Relaxed structures: I41md NbAs(101) on 4H SiC(10-10)

3 cells of NbAs(101) on 2 of SiC(10-10), with [1-1-1] along [1-210]; the film is strained by +1.6% and −3.8% in the plane and +0.7% along its normal. The learned potential PET-MAD placed the film on the substrate, for up to three pairs of terminations. DFT then relaxed up to 6 Å on each side of the interface, with the rest of the substrate held and the rest of the film rigid, and the same atoms of each slab alone.

The interface (24 As, 56 C, 24 Nb and 56 Si atoms), relaxed in r2SCAN+rVV10:
160
Lattice="-6.1479 0 0 -3.074 -10.0628 0 0 0 44.8" pbc="T T F"
C -7.686 -9.369 6.703
C -4.612 -9.369 6.703
Si -7.686 -7.664 6.765
Si -4.612 -7.664 6.765
C -6.15 -6.804 7.322
C -3.076 -6.804 7.322
Si -6.15 -0.078 7.312
Si -3.076 -0.078 7.312
C -6.15 -1.869 7.549
C -3.076 -1.869 7.549
Si -6.15 -4.997 7.618
Si -3.076 -4.997 7.618
Si -4.613 -2.442 8.284
Si -1.539 -2.442 8.284
C -4.612 -4.374 8.356
C -1.538 -4.374 8.356
C -6.149 -9.436 9.23
C -3.075 -9.436 9.23
Si -6.148 -7.596 9.265
Si -3.074 -7.596 9.265
Si -7.686 -10.061 10.1
Si -4.612 -10.061 10.1
C -7.686 -6.894 10.088
C -4.612 -6.894 10.088
C -4.612 -1.884 10.137
C -1.538 -1.884 10.137
Si -4.611 -5.016 10.16
Si -1.537 -5.016 10.16
C -6.149 -4.399 11.005
C -3.075 -4.399 11.005
Si -6.148 -2.484 10.999
Si -3.074 -2.484 10.999
C -7.685 -9.438 11.894
C -4.611 -9.438 11.894
Si -7.685 -7.546 11.894
Si -4.611 -7.546 11.894
Si -6.148 -10.062 12.782
Si -3.074 -10.062 12.782
C -6.148 -6.916 12.782
C -3.074 -6.916 12.782
Si -6.148 -5.03 12.782
Si -3.074 -5.03 12.782
C -6.148 -1.884 12.782
C -3.074 -1.884 12.782
C -4.611 -4.407 13.669
C -1.537 -4.407 13.669
Si -4.611 -2.515 13.669
Si -1.537 -2.515 13.669
C -6.148 -9.438 14.556
C -3.074 -9.438 14.556
Si -6.148 -7.546 14.556
Si -3.074 -7.546 14.556
Si -7.685 -10.062 15.444
Si -4.611 -10.062 15.444
C -7.685 -6.916 15.444
C -4.611 -6.916 15.444
Si -4.611 -5.03 15.444
Si -1.537 -5.03 15.444
C -4.611 -1.884 15.444
C -1.537 -1.884 15.444
C -6.148 -4.407 16.331
C -3.074 -4.407 16.331
Si -6.148 -2.515 16.331
Si -3.074 -2.515 16.331
C -7.685 -9.438 17.219
C -4.611 -9.438 17.219
Si -7.685 -7.546 17.219
Si -4.611 -7.546 17.219
Si -6.148 -10.062 18.106
Si -3.074 -10.062 18.106
C -6.148 -6.916 18.106
C -3.074 -6.916 18.106
Si -6.148 -5.03 18.106
Si -3.074 -5.03 18.106
C -6.148 -1.884 18.106
C -3.074 -1.884 18.106
C -4.611 -4.407 18.993
C -1.537 -4.407 18.993
Si -4.611 -2.515 18.993
Si -1.537 -2.515 18.993
C -6.141 -9.435 19.891
C -3.063 -9.433 19.888
Si -6.158 -7.542 19.906
Si -3.081 -7.539 19.904
Si -7.675 -10.043 20.787
Si -4.595 -10.05 20.773
C -7.697 -6.92 20.811
C -4.627 -6.919 20.799
Si -4.606 -5.041 20.753
Si -1.548 -5.037 20.757
C -4.613 -1.867 20.757
C -1.529 -1.877 20.777
C -6.147 -4.378 21.583
C -3.079 -4.44 21.64
Si -3.091 -2.557 21.593
Si -6.125 -2.499 21.647
C -4.575 -9.419 22.546
C -7.652 -9.403 22.591
Si -7.742 -7.523 22.644
Si -4.619 -7.529 22.617
Si -6.143 -4.997 23.329
C -3.118 -1.86 23.314
C -6.193 -6.861 23.448
Si -3.028 -0.015 23.362
Si -9.178 -9.941 23.535
Si -3.111 -5.106 23.465
C -6.088 -1.79 23.493
C -3.128 -6.979 23.576
Si -1.573 -2.484 23.998
C -1.539 -4.304 24.075
C -4.643 -4.388 24.173
Si -4.513 -2.559 24.367
As -6.158 -6.947 25.48
As -5.382 -10.049 25.634
Nb -3.677 -7.931 25.828
As -1.166 -3.753 25.98
Nb -6.255 -1.374 26.022
Nb -4.876 -4.633 26.287
Nb -7.144 -8.911 27.017
Nb -3.064 -2.245 26.994
Nb -1.989 -5.79 27.057
As -3.261 -9.635 27.964
As -4.258 -6.399 28.037
As -5.296 -2.844 28.081
As -2.184 -3.859 28.918
As -3.23 -0.486 28.887
As -7.268 -7.23 28.964
Nb -5.03 -8.388 29.477
Nb -6.029 -5 29.471
Nb -0.959 -1.624 29.468
Nb -8.092 -9.29 30.274
Nb -2.95 -5.93 30.282
Nb -3.97 -2.555 30.296
As -4.167 -9.932 31.404
As -5.191 -6.578 31.404
As -6.216 -3.224 31.404
As -8.222 -7.488 32.203
As -3.098 -4.134 32.203
As -4.123 -0.779 32.203
Nb -5.96 -8.638 32.811
Nb -6.984 -5.284 32.811
Nb -1.861 -1.93 32.811
Nb -8.988 -9.552 33.622
Nb -3.865 -6.197 33.622
Nb -4.889 -2.843 33.622
As -6.124 -6.852 34.71
As -7.149 -3.498 34.71
As -2.025 -0.143 34.71
As -3.015 -7.773 35.596
As -4.039 -4.419 35.596
As -5.064 -1.065 35.596
Nb -6.844 -8.903 36.18
Nb -1.72 -5.548 36.18
Nb -2.745 -2.194 36.18
Nb -3.883 -9.868 36.864
Nb -4.908 -6.513 36.864
Nb -5.933 -3.159 36.864
As -6.981 -7.092 38.137
As -1.858 -3.738 38.137
As -2.883 -0.384 38.137

The strained slab of I41md NbAs(101) alone (24 As and 24 Nb atoms), relaxed in r2SCAN+rVV10:
48
Lattice="-6.1479 0 0 -3.074 -10.0628 0 0 0 25.6" pbc="T T F"
As -6.411 -6.924 6.531
As -1.288 -3.569 6.531
As -2.312 -0.215 6.531
Nb -4.193 -8.081 7.184
Nb -5.218 -4.727 7.184
Nb -6.242 -1.372 7.184
Nb -7.158 -8.984 7.928
Nb -2.034 -5.63 7.928
Nb -3.059 -2.275 7.928
As -3.258 -9.632 9.004
As -4.283 -6.277 9.004
As -5.308 -2.923 9.003
As -7.326 -7.198 9.839
As -2.202 -3.844 9.838
As -3.227 -0.49 9.838
Nb -5.06 -8.347 10.411
Nb -6.085 -4.992 10.411
Nb -0.961 -1.638 10.411
Nb -8.104 -9.265 11.226
Nb -2.981 -5.911 11.226
Nb -4.006 -2.556 11.226
As -4.193 -9.919 12.351
As -5.217 -6.565 12.351
As -6.242 -3.211 12.351
As -8.248 -7.475 13.15
As -3.124 -4.121 13.15
As -4.149 -0.766 13.15
Nb -5.986 -8.625 13.758
Nb -7.011 -5.271 13.758
Nb -1.887 -1.917 13.758
Nb -9.014 -9.539 14.569
Nb -3.891 -6.184 14.569
Nb -4.915 -2.83 14.569
As -6.15 -6.839 15.657
As -7.175 -3.485 15.657
As -2.051 -0.13 15.657
As -3.041 -7.76 16.543
As -4.065 -4.406 16.543
As -5.09 -1.052 16.543
Nb -6.87 -8.89 17.127
Nb -1.746 -5.535 17.127
Nb -2.771 -2.181 17.127
Nb -3.909 -9.855 17.81
Nb -4.934 -6.5 17.81
Nb -5.958 -3.146 17.81
As -7.007 -7.079 19.084
As -1.884 -3.725 19.084
As -2.909 -0.37 19.084

The interface (24 As, 56 C, 24 Nb and 56 Si atoms), relaxed in r2SCAN+rVV10:
160
Lattice="-6.1479 0 0 -3.074 -10.0628 0 0 0 44.8" pbc="T T F"
C -7.686 -9.369 6.949
C -4.612 -9.369 6.949
Si -7.686 -7.664 7.011
Si -4.612 -7.664 7.011
C -6.15 -6.804 7.568
C -3.076 -6.804 7.568
Si -6.15 -0.078 7.559
Si -3.076 -0.078 7.559
C -6.15 -1.869 7.796
C -3.076 -1.869 7.796
Si -6.15 -4.997 7.865
Si -3.076 -4.997 7.865
Si -4.613 -2.442 8.53
Si -1.539 -2.442 8.53
C -4.612 -4.374 8.602
C -1.538 -4.374 8.602
C -6.149 -9.436 9.476
C -3.075 -9.436 9.476
Si -6.148 -7.596 9.511
Si -3.074 -7.596 9.511
Si -7.686 -10.061 10.347
Si -4.612 -10.061 10.347
C -7.686 -6.894 10.335
C -4.612 -6.894 10.335
Si -4.611 -5.016 10.407
Si -1.537 -5.016 10.407
C -4.612 -1.884 10.384
C -1.538 -1.884 10.384
Si -6.148 -2.484 11.245
Si -3.074 -2.484 11.245
C -6.149 -4.399 11.252
C -3.075 -4.399 11.252
C -7.685 -9.438 12.141
C -4.611 -9.438 12.141
Si -7.685 -7.546 12.141
Si -4.611 -7.546 12.141
Si -6.148 -10.062 13.028
Si -3.074 -10.062 13.028
C -6.148 -6.916 13.028
C -3.074 -6.916 13.028
Si -6.148 -5.03 13.028
Si -3.074 -5.03 13.028
C -6.148 -1.884 13.028
C -3.074 -1.884 13.028
C -4.611 -4.407 13.916
C -1.537 -4.407 13.916
Si -4.611 -2.515 13.916
Si -1.537 -2.515 13.916
C -6.148 -9.438 14.803
C -3.074 -9.438 14.803
Si -6.148 -7.546 14.803
Si -3.074 -7.546 14.803
Si -7.685 -10.062 15.69
Si -4.611 -10.062 15.69
C -7.685 -6.916 15.69
C -4.611 -6.916 15.69
Si -4.611 -5.03 15.69
Si -1.537 -5.03 15.69
C -4.611 -1.884 15.69
C -1.537 -1.884 15.69
C -6.148 -4.407 16.578
C -3.074 -4.407 16.578
Si -6.148 -2.515 16.578
Si -3.074 -2.515 16.578
C -7.685 -9.438 17.465
C -4.611 -9.438 17.465
Si -7.685 -7.546 17.465
Si -4.611 -7.546 17.465
Si -6.148 -10.062 18.352
Si -3.074 -10.062 18.352
C -6.148 -6.916 18.352
C -3.074 -6.916 18.352
Si -6.148 -5.03 18.352
Si -3.074 -5.03 18.352
C -6.148 -1.884 18.352
C -3.074 -1.884 18.352
C -4.611 -4.407 19.24
C -1.537 -4.407 19.24
Si -4.611 -2.515 19.24
Si -1.537 -2.515 19.24
C -6.16 -9.431 20.142
C -3.09 -9.436 20.145
Si -3.07 -7.542 20.143
Si -6.141 -7.535 20.155
Si -7.7 -10.05 21.021
Si -4.635 -10.051 21.035
C -7.69 -6.92 21.035
Si -7.667 -5.038 21.009
Si -4.599 -5.046 21
C -4.615 -1.869 21
C -1.544 -1.874 21.017
C -4.585 -6.93 21.055
Si -6.142 -2.552 21.846
C -6.12 -4.417 21.865
C -3.066 -4.399 21.857
Si -3.089 -2.51 21.872
C -7.733 -9.403 22.825
C -4.662 -9.427 22.859
Si -7.641 -7.515 22.857
Si -4.619 -7.528 22.899
Si -3.062 -5.02 23.627
C -6.123 -1.892 23.598
Si -0.035 -0.046 23.62
Si -6.24 -10.005 23.733
C -6.136 -6.897 23.657
C -3.022 -6.892 23.738
Si -6.065 -5.083 23.669
C -3.138 -1.814 23.671
C -1.486 -4.286 24.278
Si -1.553 -2.415 24.397
C -4.54 -4.443 24.5
Si -4.631 -2.629 24.469
As -2.856 -7.081 25.758
As -0.496 -0.066 25.925
As -1.656 -4.03 26.146
As -6.671 -9.498 26.327
As -5.871 -6.157 26.635
As -4.712 -2.61 26.786
Nb -3.678 -5.015 27.19
Nb -2.32 -1.591 27.202
Nb -4.559 -8.257 27.315
Nb -7.587 -7.455 27.938
Nb -5.428 -0.58 28.097
Nb -6.447 -4.055 28.182
As -3.606 -6.718 29.175
As -2.598 -3.399 29.154
As -1.553 -0.032 29.169
As -7.642 -9.152 30.002
As -6.656 -5.856 29.99
As -5.605 -2.435 30.02
Nb -5.396 -8.027 30.577
Nb -4.384 -4.667 30.565
Nb -3.336 -1.31 30.568
Nb -2.295 -7.104 31.385
Nb -1.27 -3.749 31.385
Nb -0.245 -0.395 31.385
As -5.552 -9.805 32.508
As -4.527 -6.451 32.508
As -3.503 -3.096 32.508
As -8.658 -8.871 33.313
As -7.633 -5.517 33.313
As -6.608 -2.163 33.313
Nb -6.372 -7.726 33.836
Nb -5.348 -4.372 33.836
Nb -4.323 -1.017 33.836
Nb -3.231 -6.821 34.769
Nb -2.206 -3.467 34.769
Nb -1.182 -0.112 34.769
As -6.566 -9.502 35.689
As -5.542 -6.148 35.689
As -4.517 -2.793 35.689
As -3.404 -8.601 36.836
As -2.379 -5.247 36.836
As -1.355 -1.892 36.836
Nb -7.142 -7.492 37.191
Nb -6.117 -4.138 37.191
Nb -5.092 -0.784 37.191
Nb -5.527 -9.793 37.893
Nb -4.502 -6.439 37.893
Nb -3.478 -3.085 37.893

The strained slab of I41md NbAs(101) alone (24 As and 24 Nb atoms), relaxed in r2SCAN+rVV10:
48
Lattice="-6.1479 0 0 -3.074 -10.0628 0 0 0 25.6" pbc="T T F"
As -2.562 -7.083 6.792
As -1.537 -3.728 6.792
As -0.513 -0.374 6.792
As -6.733 -9.489 7.546
As -5.708 -6.134 7.546
As -4.684 -2.78 7.545
Nb -4.421 -8.353 8.158
Nb -3.397 -4.998 8.158
Nb -2.372 -1.644 8.158
Nb -7.473 -7.435 8.973
Nb -6.448 -4.08 8.973
Nb -5.423 -0.726 8.973
As -3.57 -6.778 10.1
As -2.546 -3.424 10.1
As -1.521 -0.07 10.1
As -7.634 -9.218 10.94
As -6.609 -5.864 10.94
As -5.585 -2.509 10.94
Nb -5.369 -8.069 11.528
Nb -4.344 -4.714 11.528
Nb -3.319 -1.36 11.528
Nb -2.258 -7.154 12.336
Nb -1.234 -3.8 12.336
Nb -0.209 -0.445 12.336
As -5.516 -9.855 13.459
As -4.491 -6.501 13.459
As -3.466 -3.147 13.459
As -8.621 -8.922 14.264
As -7.597 -5.567 14.264
As -6.572 -2.213 14.264
Nb -6.336 -7.776 14.786
Nb -5.311 -4.422 14.786
Nb -4.287 -1.068 14.786
Nb -3.195 -6.871 15.72
Nb -2.17 -3.517 15.72
Nb -1.145 -0.163 15.72
As -6.53 -9.553 16.64
As -5.505 -6.198 16.64
As -4.481 -2.844 16.64
As -3.368 -8.651 17.787
As -2.343 -5.297 17.787
As -1.318 -1.943 17.787
Nb -7.106 -7.543 18.141
Nb -6.081 -4.189 18.141
Nb -5.056 -0.834 18.141
Nb -5.491 -9.844 18.844
Nb -4.466 -6.489 18.844
Nb -3.441 -3.135 18.844
